Relaxed surfaces of TaNiScMgO6 (R3)

Miller indices refer to the conventional cell with roughly a = 5.2 Å, c = 14.1 Å. A slab's termination, or an adsorbate's site, needn't be the most stable one. Unless it was free, the lattice is the bulk crystal's, which may come from another functional.

A (10-10) slab (14 Mg, 14 Ni, 84 O, 14 Sc and 14 Ta atoms), relaxed in r2SCAN+U with the first 60 atoms held:
140
Lattice="5.182 0 0 0 28.1729 0 0 0 24.211" pbc="T T F"
O 3.37 5.894 10.442
O 3.37 19.981 10.442
O 1.707 12.874 10.476
O 1.707 26.96 10.476
Mg 0 2 10.617
Sc 0 4.984 10.617
Ni 0 9.139 10.617
O 3.648 10.59 10.63
Ta 0 11.992 10.617
Mg 0 16.087 10.617
Sc 0 19.071 10.617
Ni 0 23.226 10.617
O 3.648 24.676 10.63
Ta 0 26.078 10.617
O 1.615 3.483 10.705
O 1.86 8.178 10.669
O 1.615 17.569 10.705
O 1.86 22.265 10.669
O 3.346 1.199 10.777
O 3.346 15.285 10.777
O 0.779 10.59 11.938
O 0.779 24.676 11.938
O 4.298 3.483 11.971
O 4.298 17.569 11.971
O 1.057 1.199 12.126
Ta 2.591 2.601 12.112
Mg 2.591 6.696 12.112
Sc 2.591 9.68 12.112
Ni 2.591 13.835 12.112
O 1.057 15.285 12.126
Ta 2.591 16.687 12.112
Mg 2.591 20.782 12.112
Sc 2.591 23.766 12.112
Ni 2.591 27.921 12.112
O 4.206 8.178 12.201
O 4.451 12.874 12.165
O 4.206 22.265 12.201
O 4.451 26.96 12.165
O 0.755 5.894 12.273
O 0.755 19.981 12.273
O 3.37 1.199 13.434
O 3.37 15.285 13.434
O 1.707 8.178 13.467
O 1.707 22.265 13.467
Sc 0 0.289 13.608
Ni 0 4.444 13.608
O 3.648 5.894 13.622
Ta 0 7.296 13.608
Mg 0 11.391 13.608
Sc 0 14.375 13.608
Ni 0 18.53 13.608
O 3.648 19.981 13.622
Ta 0 21.383 13.608
Mg 0 25.478 13.608
O 1.86 3.483 13.661
O 1.615 12.874 13.697
O 1.86 17.569 13.661
O 1.615 26.96 13.697
O 3.346 10.59 13.769
O 3.346 24.676 13.769
O 0.267 3.775 6.641
O 0.268 17.861 6.641
O 4.038 10.932 7.303
O 4.038 25.019 7.303
O 3.491 1.3 7.423
Mg 5.179 5.535 7.433
O 3.49 15.387 7.423
Mg 5.178 19.619 7.434
Ni 5.133 12.461 7.506
Ni 5.132 26.548 7.507
O 1.525 8.096 7.63
O 1.525 22.184 7.63
Ta 4.88 2.437 7.776
O 3.342 5.888 7.845
Sc 0.039 9.493 7.835
O 1.72 12.853 7.78
Ta 4.88 16.522 7.776
O 3.342 19.975 7.844
Sc 0.039 23.58 7.835
O 1.72 26.941 7.781
O 0.908 1.478 8.823
O 0.908 15.563 8.823
Sc 2.519 0.17 8.949
Mg 2.683 11.378 8.875
Sc 2.519 14.255 8.949
Mg 2.683 25.465 8.876
Ta 2.541 7.292 8.994
O 4.144 8.325 9.002
Ta 2.541 21.378 8.994
O 4.145 22.411 9.002
O 1.028 5.759 9.068
O 1.028 19.846 9.068
O 4.301 3.473 9.225
Ni 2.604 4.523 9.227
O 4.197 12.889 9.2
O 4.302 17.56 9.225
Ni 2.603 18.61 9.227
O 4.197 26.976 9.2
O 0.855 10.542 9.286
O 0.855 24.628 9.286
O 4.098 3.311 14.848
O 4.098 17.397 14.848
O 0.909 5.908 14.941
O 0.909 19.995 14.941
Ni 2.59 9.215 15.031
Ni 2.59 23.302 15.031
Mg 2.497 1.973 15.062
Sc 2.681 4.879 15.144
O 1.035 10.542 15.093
O 4.212 13.031 15.104
Mg 2.497 16.059 15.062
Sc 2.681 18.965 15.144
O 1.035 24.629 15.093
O 4.212 27.117 15.104
O 0.671 1.355 15.232
O 4.327 8.069 15.181
O 0.671 15.441 15.232
O 4.327 22.156 15.181
Ta 2.543 12.042 15.282
Ta 2.543 26.129 15.282
Ta 5.071 3.131 16.448
O 1.744 3.47 16.408
O 3.312 10.568 16.399
Ta 5.071 17.217 16.448
O 1.744 17.557 16.408
O 3.312 24.655 16.399
Ni 0.052 0.025 16.522
Sc 5.122 9.619 16.459
O 1.598 12.971 16.55
Ni 0.052 14.111 16.522
Sc 5.122 23.706 16.459
O 1.598 27.057 16.55
Mg 0.058 6.592 16.609
Mg 0.058 20.678 16.609
O 4.273 4.87 16.846
O 4.273 18.957 16.846
O 0.87 8.181 17.238
O 0.87 22.268 17.238
O 4.326 1.673 17.297
O 4.326 15.759 17.297

A (10-10) slab (22 Mg, 22 Ni, 132 O, 22 Sc and 22 Ta atoms), relaxed in r2SCAN+U with the first 94 atoms held:
220
Lattice="5.182 0 0 0 28.1729 0 0 0 30.1946" pbc="T T F"
O 1.057 1.199 12.126
Ta 2.591 2.601 12.112
Mg 2.591 6.696 12.112
Sc 2.591 9.68 12.112
Ni 2.591 13.835 12.112
O 1.057 15.285 12.126
Ta 2.591 16.687 12.112
Mg 2.591 20.782 12.112
Sc 2.591 23.766 12.112
Ni 2.591 27.921 12.112
O 4.206 8.178 12.201
O 4.451 12.874 12.165
O 4.206 22.265 12.201
O 4.451 26.96 12.165
O 0.755 5.894 12.273
O 0.755 19.981 12.273
O 3.37 1.199 13.434
O 3.37 15.285 13.434
O 1.707 8.178 13.467
O 1.707 22.265 13.467
Sc 0 0.289 13.608
Ni 0 4.444 13.608
O 3.648 5.894 13.622
Ta 0 7.296 13.608
Mg 0 11.391 13.608
Sc 0 14.375 13.608
Ni 0 18.53 13.608
O 3.648 19.981 13.622
Ta 0 21.383 13.608
Mg 0 25.478 13.608
O 1.86 3.483 13.661
O 1.615 12.874 13.697
O 1.86 17.569 13.661
O 1.615 26.96 13.697
O 3.346 10.59 13.769
O 3.346 24.676 13.769
O 0.779 5.894 14.93
O 0.779 19.981 14.93
O 4.298 12.874 14.963
O 4.298 26.96 14.963
Mg 2.591 2 15.104
Sc 2.591 4.984 15.104
Ni 2.591 9.139 15.104
O 1.057 10.59 15.118
Ta 2.591 11.992 15.104
Mg 2.591 16.087 15.104
Sc 2.591 19.071 15.104
Ni 2.591 23.226 15.104
O 1.057 24.676 15.118
Ta 2.591 26.078 15.104
O 4.206 3.483 15.192
O 4.451 8.178 15.157
O 4.206 17.569 15.192
O 4.451 22.265 15.157
O 0.755 1.199 15.265
O 0.755 15.285 15.265
O 3.37 10.59 16.425
O 3.37 24.676 16.425
O 1.707 3.483 16.459
O 1.707 17.569 16.459
O 3.648 1.199 16.614
Ta 0 2.601 16.6
Mg 0 6.696 16.6
Sc 0 9.68 16.6
Ni 0 13.835 16.6
O 3.648 15.285 16.614
Ta 0 16.687 16.6
Mg 0 20.782 16.6
Sc 0 23.766 16.6
Ni 0 27.921 16.6
O 1.615 8.178 16.688
O 1.86 12.874 16.653
O 1.615 22.265 16.688
O 1.86 26.96 16.653
O 3.346 5.894 16.761
O 3.346 19.981 16.761
O 0.779 1.199 17.921
O 0.779 15.285 17.921
O 4.298 8.178 17.955
O 4.298 22.265 17.955
Sc 2.591 0.289 18.096
O 4.451 3.483 18.149
Ni 2.591 4.444 18.096
O 1.057 5.894 18.11
Ta 2.591 7.296 18.096
Mg 2.591 11.391 18.096
Sc 2.591 14.375 18.096
O 4.451 17.569 18.149
Ni 2.591 18.53 18.096
O 1.057 19.981 18.11
Ta 2.591 21.383 18.096
Mg 2.591 25.478 18.096
O 4.206 12.874 18.184
O 4.206 26.96 18.184
O 0.272 3.731 6.677
O 0.272 17.818 6.677
O 4.071 10.918 7.322
O 4.071 25.004 7.322
O 3.491 1.273 7.442
O 3.491 15.36 7.442
Mg 5.149 5.476 7.474
Ni 5.144 12.457 7.539
Mg 5.149 19.563 7.474
Ni 5.144 26.543 7.539
O 1.551 8.12 7.626
O 1.551 22.207 7.626
Ta 4.866 2.419 7.83
O 1.734 12.828 7.819
Ta 4.866 16.506 7.83
O 1.734 26.915 7.819
O 3.313 5.851 7.857
Sc 0.055 9.479 7.891
O 3.313 19.938 7.857
Sc 0.055 23.565 7.891
O 0.897 1.463 8.874
Mg 2.724 11.352 8.858
O 0.897 15.55 8.874
Mg 2.724 25.439 8.858
Sc 2.523 0.171 8.956
Ta 2.533 7.271 8.983
O 4.148 8.298 9.034
Sc 2.523 14.257 8.956
Ta 2.533 21.358 8.983
O 4.149 22.384 9.034
O 1.001 5.753 9.093
O 1.001 19.84 9.093
O 4.204 12.876 9.236
O 4.204 26.962 9.236
O 4.274 3.477 9.254
Ni 2.569 4.515 9.264
O 0.893 10.542 9.334
O 4.273 17.563 9.254
Ni 2.569 18.602 9.264
O 0.893 24.628 9.334
O 3.346 5.897 10.475
O 1.672 12.949 10.535
O 3.346 19.983 10.475
O 1.672 27.036 10.535
O 1.81 8.104 10.641
O 3.673 10.589 10.604
Ta 0.037 11.991 10.649
O 1.81 22.19 10.641
O 3.673 24.675 10.604
Ta 0.037 26.077 10.649
O 3.325 1.215 10.745
Mg 5.176 1.995 10.693
O 1.566 3.499 10.741
Sc 5.14 5.016 10.687
Ni 0.01 9.127 10.674
O 3.325 15.302 10.745
Mg 5.176 16.081 10.693
O 1.566 17.585 10.741
Sc 5.14 19.103 10.687
Ni 0.01 23.214 10.674
O 4.296 3.489 11.992
O 0.782 10.591 11.968
O 4.296 17.575 11.992
O 0.782 24.678 11.968
O 0.747 10.638 18.239
O 0.747 24.724 18.24
O 3.323 5.861 19.429
O 3.323 19.948 19.429
Ni 0.038 9.175 19.469
O 1.691 12.888 19.457
Ni 0.038 23.262 19.469
O 1.691 26.975 19.457
Mg 5.17 2.012 19.593
Sc 0.013 4.98 19.587
O 1.838 8.278 19.565
O 3.682 10.583 19.633
Ta 5.176 11.999 19.59
Mg 5.17 16.099 19.593
Sc 0.013 19.066 19.587
O 1.838 22.365 19.565
O 3.682 24.67 19.633
Ta 5.176 26.085 19.59
O 3.331 1.232 19.73
O 1.55 3.461 19.747
O 3.331 15.318 19.73
O 1.55 17.548 19.747
O 4.143 8.013 20.711
O 4.143 22.1 20.711
O 0.928 10.638 20.925
O 0.928 24.725 20.925
Ni 2.599 13.923 20.98
Ni 2.599 28.009 20.98
O 1.018 1.129 21.093
O 4.155 3.646 21.09
Sc 2.647 9.53 21.071
O 1.018 15.216 21.093
O 4.155 17.732 21.09
Sc 2.647 23.617 21.071
O 0.726 6.01 21.216
Mg 2.615 6.488 21.235
O 4.318 12.784 21.153
O 0.726 20.097 21.216
Mg 2.615 20.575 21.235
O 4.318 26.871 21.153
Ta 2.504 2.633 21.3
Ta 2.504 16.72 21.3
Ta 5.038 7.795 22.319
O 1.714 8.139 22.343
Ta 5.038 21.882 22.319
O 1.714 22.225 22.343
O 3.292 1.159 22.389
O 3.292 15.245 22.389
Sc 5.095 0.201 22.474
Ni 0.011 4.683 22.464
Sc 5.095 14.287 22.474
Ni 0.011 18.769 22.464
O 1.565 3.558 22.582
Mg 0.023 11.251 22.589
O 1.565 17.644 22.582
Mg 0.023 25.337 22.589
O 4.257 9.504 22.782
O 4.257 23.591 22.782
O 4.044 6.309 22.93
O 4.044 20.396 22.93
O 0.725 12.837 23.333
O 0.724 26.924 23.333
